Relaxed surfaces of CsAuSnS3 (P4/mcc)

Miller indices refer to the conventional cell with roughly a = 8.8 Å, c = 19.3 Å. A slab's termination, or an adsorbate's site, needn't be the most stable one. Unless it was free, the lattice is the bulk crystal's, which may come from another functional.

A (100) slab (16 Au, 16 Cs, 48 S and 16 Sn atoms), relaxed in r2SCAN+rVV10 with the first 46 atoms held:
96
Lattice="8.6436 0 0 0 18.9299 0 0 0 32.3444" pbc="T T F"
S 3.166 0 12.633
S 5.811 2.951 12.607
S 2.832 6.514 12.607
S 5.477 9.465 12.633
S 2.832 12.416 12.607
S 5.811 15.979 12.607
Cs 0 0 14.001
Sn 4.322 1.697 14.001
Cs 0 4.732 14.001
Sn 4.322 7.768 14.001
Cs 0 9.465 14.001
Sn 4.322 11.162 14.001
Cs 0 14.197 14.001
Sn 4.322 17.233 14.001
S 5.477 0 15.369
S 2.832 2.951 15.396
S 5.811 6.514 15.396
S 3.166 9.465 15.369
S 5.811 12.416 15.396
S 2.832 15.979 15.396
Au 4.322 4.732 15.511
Au 4.322 14.197 15.511
S 7.249 2.951 16.834
S 1.395 6.514 16.834
S 1.395 12.416 16.834
S 7.249 15.979 16.834
S 1.368 0 17.168
S 7.276 9.465 17.168
Sn 0 1.697 18.323
Cs 4.322 1.934 18.323
Au 1.509 4.732 18.323
Au 7.134 4.732 18.323
Cs 4.322 7.531 18.323
Sn 0 7.768 18.323
Sn 0 11.162 18.323
Cs 4.322 11.399 18.323
Au 1.509 14.197 18.323
Au 7.134 14.197 18.323
Cs 4.322 16.996 18.323
Sn 0 17.233 18.323
S 7.276 0 19.479
S 1.368 9.465 19.479
S 1.395 2.951 19.813
S 7.249 6.514 19.813
S 7.249 12.416 19.813
S 1.395 15.979 19.813
S 7.06 3.167 8.522
S 1.583 6.298 8.522
S 1.583 12.632 8.522
S 7.06 15.763 8.522
S 0.938 0 8.551
S 7.706 9.465 8.551
Cs 4.059 2.015 9.647
Cs 4.585 7.45 9.647
Cs 4.585 11.48 9.647
Cs 4.059 16.915 9.647
Sn 8.344 1.683 9.862
Sn 0.299 7.782 9.862
Sn 0.299 11.148 9.862
Sn 8.344 17.247 9.862
Au 1.491 4.57 10.059
Au 7.153 4.895 10.059
Au 7.153 14.035 10.059
Au 1.491 14.359 10.059
S 6.916 0 10.953
S 1.728 9.465 10.953
S 1.207 2.711 11.425
S 7.437 6.754 11.425
S 7.437 12.176 11.425
S 1.207 16.219 11.425
Au 4.322 4.732 12.484
Au 4.322 14.197 12.484
Au 4.322 4.732 21.066
Au 4.322 14.197 21.066
S 3.342 0 21.2
S 5.892 3.017 21.169
S 2.752 6.448 21.169
S 5.302 9.465 21.2
S 2.752 12.482 21.169
S 5.892 15.912 21.169
Sn 4.485 1.692 22.59
Cs 0 4.732 22.585
Sn 4.158 7.773 22.59
Sn 4.158 11.157 22.59
Cs 0 14.197 22.585
Sn 4.485 17.238 22.59
Cs 0.323 0 22.669
Cs 8.321 9.465 22.669
S 5.733 0 23.859
S 2.911 9.465 23.859
S 2.976 2.844 24.028
S 5.667 6.621 24.028
S 5.667 12.309 24.028
S 2.976 16.086 24.028
Au 4.322 4.732 24.077
Au 4.322 14.197 24.077

A (112) slab (24 Au, 24 Cs, 72 S and 24 Sn atoms), relaxed in r2SCAN+rVV10 with the first 66 atoms held:
144
Lattice="12.2238 0 0 0 22.5336 0 0 0 32.036" pbc="T T F"
Sn 3.056 9.504 12.53
Sn 9.168 9.504 12.53
Sn 3.056 20.77 12.53
Sn 9.168 20.77 12.53
S 2.989 3.248 13.338
S 1.272 11.011 13.324
S 3.123 14.515 13.338
S 4.84 22.277 13.324
Cs 0 5.296 13.451
Cs 6.112 16.563 13.451
S 2.989 7.344 13.563
S 4.84 10.848 13.577
S 3.123 18.61 13.563
S 1.272 22.114 13.577
Sn 3.056 1.088 14.371
Sn 9.168 1.088 14.371
Sn 3.056 12.355 14.371
Sn 9.168 12.355 14.371
S 9.018 9.961 14.95
S 9.318 21.228 14.95
S 11.207 2.178 14.995
Cs 6.112 7.647 14.969
S 7.128 13.445 14.995
Cs 0 18.913 14.969
S 7.128 2.105 15.108
Au 4.123 4.217 15.121
Au 8.101 4.217 15.121
S 11.207 13.372 15.108
Au 1.989 15.484 15.121
Au 10.235 15.484 15.121
S 9.235 6.241 15.271
S 9.101 17.508 15.271
Cs 0 9.271 16.018
Cs 6.112 20.538 16.018
S 3.123 1.035 16.765
S 2.989 12.302 16.765
Au 1.989 3.059 16.915
Au 10.235 3.059 16.915
S 1.016 5.171 16.928
Au 4.123 14.326 16.915
Au 8.101 14.326 16.915
S 5.096 16.438 16.928
S 5.096 5.098 17.041
S 1.016 16.365 17.041
S 3.206 8.582 17.086
Cs 6.112 10.896 17.067
S 2.906 19.848 17.086
Cs 0 22.163 17.067
Sn 3.056 6.188 17.665
Sn 9.168 6.188 17.665
Sn 3.056 17.455 17.665
Sn 9.168 17.455 17.665
S 7.383 7.695 18.459
S 9.235 11.199 18.473
S 10.952 18.962 18.459
S 9.101 22.466 18.473
Cs 6.112 1.98 18.585
Cs 0 13.247 18.585
S 9.101 4.028 18.698
S 10.952 7.532 18.711
S 9.235 15.295 18.698
S 7.383 18.799 18.711
Sn 3.056 9.039 19.506
Sn 9.168 9.039 19.506
Sn 3.056 20.306 19.506
Sn 9.168 20.306 19.506
S 7.836 13.545 8.264
S 8.059 17.619 8.253
S 10.084 6.129 8.382
S 8.036 2.534 8.498
Cs 11.488 18.541 8.486
Cs 6.178 22.178 9.34
Sn 7.789 15.52 9.39
Sn 9.036 4.33 9.456
Cs 12.115 10.745 9.472
S 3.369 1.743 9.681
S 1.149 5.047 9.807
Sn 3.289 4.029 9.854
S 5.232 5.378 10.018
Cs 6.049 11.168 9.966
S 2.92 12.654 10.006
S 1.305 16.29 10.017
Au 1.894 7.227 10.052
S 5.181 16.235 10.05
S 2.917 9.299 10.151
Au 4.368 18.437 10.156
Au 7.493 18.777 10.164
S 3.219 20.472 10.154
Au 10.769 7.293 10.251
Sn 3.2 14.88 10.434
Cs 0.116 1.833 11.042
S 8.852 15.507 11.573
S 7.266 8.312 11.722
Au 9.925 17.537 11.683
S 11.067 19.565 11.742
S 9.35 4.171 11.841
Au 8.302 6.242 11.806
Au 4.151 6.32 11.837
Au 2.105 17.488 11.824
S 9.172 0.616 11.935
Cs 6.217 2.681 11.875
S 9.128 11.881 11.925
Cs 11.961 14.016 11.905
S 11.33 8.552 12.109
S 6.982 19.911 12.112
S 0.894 9.991 19.927
S 5.241 21.166 19.924
Cs 0.263 4.527 20.131
S 3.096 6.662 20.111
S 3.052 17.927 20.1
Au 10.119 1.055 20.212
Au 8.072 12.223 20.199
Au 3.922 12.301 20.23
S 2.874 14.372 20.195
Cs 6.007 15.862 20.161
S 4.958 10.231 20.314
S 1.157 21.512 20.294
Au 2.299 1.006 20.353
S 3.372 3.036 20.463
Cs 12.108 16.709 20.994
Sn 9.024 3.662 21.602
Au 1.455 11.25 21.785
Au 7.856 0.105 21.88
S 9.306 9.244 21.885
S 9.004 20.604 21.882
Au 4.731 22.299 21.872
S 7.042 2.308 21.986
S 10.919 2.253 22.019
S 9.304 5.888 22.03
Au 10.33 11.316 21.984
S 6.992 13.164 22.018
Cs 6.174 7.375 22.07
S 11.075 13.495 22.229
Sn 8.935 14.514 22.182
S 8.855 16.8 22.355
Sn 4.435 3.022 22.646
Cs 0.109 7.798 22.564
Sn 3.188 14.213 22.58
Cs 6.046 18.899 22.696
Cs 0.736 0.002 23.55
S 4.187 16.009 23.538
S 2.14 12.414 23.654
S 4.165 0.924 23.783
S 4.387 4.997 23.772

A (110) slab (16 Au, 16 Cs, 48 S and 16 Sn atoms), relaxed in r2SCAN+rVV10 with the first 28 atoms held:
96
Lattice="12.2238 0 0 0 18.9299 0 0 0 28.6038" pbc="T T F"
Au 1.989 4.732 12.313
Au 10.235 4.732 12.313
Au 1.989 14.197 12.313
Au 10.235 14.197 12.313
S 2.906 0 13.03
S 9.318 9.465 13.03
S 9.101 2.951 13.286
S 3.123 6.514 13.286
S 3.123 12.416 13.286
S 9.101 15.979 13.286
Cs 6.112 0 14.302
Cs 0 1.934 14.302
Cs 6.112 4.732 14.302
Cs 0 7.531 14.302
Cs 6.112 9.465 14.302
Cs 0 11.399 14.302
Cs 6.112 14.197 14.302
Cs 0 16.996 14.302
S 3.123 2.951 15.318
S 9.101 6.514 15.318
S 9.101 12.416 15.318
S 3.123 15.979 15.318
S 9.318 0 15.573
S 2.906 9.465 15.573
Au 1.989 4.732 16.291
Au 10.235 4.732 16.291
Au 1.989 14.197 16.291
Au 10.235 14.197 16.291
Cs 11.578 0 8.338
Cs 0.646 9.465 8.338
Cs 0 4.732 8.652
Cs 0 14.197 8.652
S 9.239 2.831 9.168
S 2.985 6.633 9.168
S 2.985 12.296 9.168
S 9.239 16.098 9.168
S 2.791 0 9.411
S 9.433 9.465 9.411
Au 8.17 4.695 10.071
Au 4.054 4.77 10.071
Au 4.054 14.16 10.071
Au 8.17 14.235 10.071
S 5.051 2.922 11.041
S 7.173 6.543 11.041
S 7.173 12.387 11.041
S 5.051 16.008 11.041
S 7.293 0 11.078
S 4.931 9.465 11.078
Sn 3.024 1.675 11.2
Sn 9.199 7.79 11.2
Sn 9.199 11.14 11.2
Sn 3.024 17.255 11.2
Sn 9.056 1.684 11.264
S 0.981 2.932 11.255
S 11.243 6.533 11.255
Sn 3.168 7.781 11.264
Sn 3.168 11.149 11.264
S 11.243 12.397 11.255
S 0.981 15.998 11.255
Sn 9.056 17.246 11.264
S 10.857 0 11.507
S 1.367 9.465 11.507
S 7.155 2.843 17.181
S 5.069 6.622 17.181
S 5.069 12.308 17.181
S 7.155 16.087 17.181
Sn 9.264 1.689 17.341
Sn 2.96 7.776 17.341
Sn 2.96 11.154 17.341
Sn 9.264 17.241 17.341
S 1.308 0 17.379
Sn 3.086 1.692 17.373
Sn 9.138 7.773 17.373
S 10.916 9.465 17.379
Sn 9.138 11.157 17.373
Sn 3.086 17.238 17.373
S 4.889 0 17.525
S 11.234 3.004 17.453
S 0.989 6.461 17.453
S 7.334 9.465 17.525
S 0.989 12.469 17.453
S 11.234 15.926 17.453
Au 7.977 4.703 18.306
Au 4.247 4.762 18.306
Au 4.247 14.168 18.306
Au 7.977 14.227 18.306
S 9.119 0 19.16
S 3.105 9.465 19.16
S 3.222 2.991 19.383
S 9.001 6.474 19.383
S 9.001 12.455 19.383
S 3.222 15.939 19.383
Cs 6.339 2.073 20.277
Cs 5.885 7.392 20.277
Cs 5.885 11.538 20.277
Cs 6.339 16.857 20.277

A (210) slab (24 Au, 24 Cs, 72 S and 24 Sn atoms), relaxed in r2SCAN+rVV10 with the first 60 atoms held:
144
Lattice="18.9299 0 0 0 19.3276 0 0 0 29.9327" pbc="T T F"
S 0 8.153 12.248
S 0 3.673 12.477
Au 4.732 7.056 12.638
Au 14.197 7.056 12.638
Au 4.732 0.583 12.731
Au 14.197 0.583 12.731
S 6.514 3.846 12.764
S 12.416 3.846 12.764
S 9.465 6.086 13.281
S 2.951 5.775 13.407
S 15.979 5.775 13.407
S 9.465 1.226 13.701
S 2.951 1.351 14.012
S 15.979 1.351 14.012
Sn 1.697 7.731 13.988
Sn 7.768 7.731 13.988
Sn 11.162 7.731 13.988
Sn 17.233 7.731 13.988
S 2.951 14.111 13.965
S 15.979 14.111 13.965
Cs 1.934 17.395 13.988
Cs 7.531 17.395 13.988
Cs 11.399 17.395 13.988
Cs 16.996 17.395 13.988
S 9.465 14.236 14.276
S 2.951 9.687 14.57
S 15.979 9.687 14.57
S 9.465 9.376 14.695
S 6.514 11.616 15.212
S 12.416 11.616 15.212
Au 4.732 14.879 15.246
Au 14.197 14.879 15.246
Au 4.732 8.406 15.338
Au 14.197 8.406 15.338
S 0 11.789 15.499
S 0 7.309 15.729
S 6.514 0.709 15.94
S 12.416 0.709 15.94
Cs 0 3.866 15.921
Cs 4.732 3.866 15.921
Cs 9.465 3.866 15.921
Cs 14.197 3.866 15.921
S 6.514 7.022 15.902
S 12.416 7.022 15.902
Sn 1.697 13.529 15.921
Sn 7.768 13.529 15.921
Sn 11.162 13.529 15.921
Sn 17.233 13.529 15.921
S 0 0.422 16.113
S 0 15.27 16.343
Au 4.732 18.653 16.504
Au 14.197 18.653 16.504
Au 4.732 12.179 16.596
Au 14.197 12.179 16.596
S 6.514 15.443 16.63
S 12.416 15.443 16.63
S 9.465 17.682 17.147
S 2.951 17.371 17.272
S 15.979 17.371 17.272
S 9.465 12.822 17.566
S 6.874 16.512 8.115
S 12.056 16.512 8.115
S 0 17.191 8.246
Au 4.827 15.457 8.327
Au 14.103 15.457 8.327
Cs 9.465 18.964 8.378
Cs 4.707 0.008 8.527
Cs 14.223 0.008 8.527
Cs 0 1.513 8.476
S 2.831 14.337 8.51
S 16.099 14.337 8.51
S 9.465 13.817 9.409
Sn 1.667 16.049 9.671
Sn 17.263 16.049 9.671
S 2.899 2.646 10.101
S 16.031 2.646 10.101
Sn 7.788 15.484 10.083
Sn 11.142 15.484 10.083
Cs 7.223 5.717 10.16
Cs 11.707 5.717 10.16
S 9.465 2.614 10.366
S 3.011 17.679 10.796
S 15.918 17.679 10.796
S 9.465 17.032 11.01
S 0 15.159 11.237
S 6.536 0.036 11.342
S 12.394 0.036 11.342
Au 4.696 16.192 11.349
Au 14.234 16.192 11.349
Au 4.708 3.311 11.399
Au 14.222 3.311 11.399
S 0 0.239 11.556
S 6.399 14.707 11.847
S 12.531 14.707 11.847
S 6.54 8.421 12.025
S 12.39 8.421 12.025
Sn 7.769 1.928 12.107
Sn 11.161 1.928 12.107
Sn 1.688 1.974 12.099
Sn 17.242 1.974 12.099
Cs 9.465 11.617 12.167
Cs 0 11.772 12.169
Cs 4.708 11.624 12.309
Cs 14.221 11.624 12.309
S 2.68 6.098 17.654
S 16.25 6.098 17.654
Sn 1.684 19.291 17.836
Sn 17.246 19.291 17.836
Sn 7.799 0.032 17.894
Sn 11.131 0.032 17.894
S 2.935 12.876 17.85
S 15.995 12.876 17.85
S 9.465 6.736 17.95
Cs 7.436 9.788 17.967
Cs 11.494 9.788 17.967
Cs 2.063 9.495 18.063
Cs 16.867 9.495 18.063
S 2.836 2.009 18.307
S 16.094 2.009 18.307
S 9.465 1.698 18.478
S 6.816 3.88 18.764
S 12.114 3.88 18.764
Au 4.545 6.886 18.801
Au 14.385 6.886 18.801
Au 4.745 0.906 19.055
Au 14.185 0.906 19.055
S 0 3.6 19.372
Sn 7.798 5.893 19.6
Sn 11.132 5.893 19.6
S 0 18.807 19.585
Sn 1.683 5.35 19.725
Sn 17.247 5.35 19.725
S 6.459 18.881 19.785
S 12.47 18.881 19.785
Au 4.927 4.15 20.072
Au 14.003 4.15 20.072
S 6.244 7.617 20.182
S 12.686 7.617 20.182
S 0 7.05 20.353
S 9.465 5.577 21.337
S 3.16 4.707 21.466
S 15.77 4.707 21.466
Cs 2.48 1.392 21.674
Cs 16.45 1.392 21.674
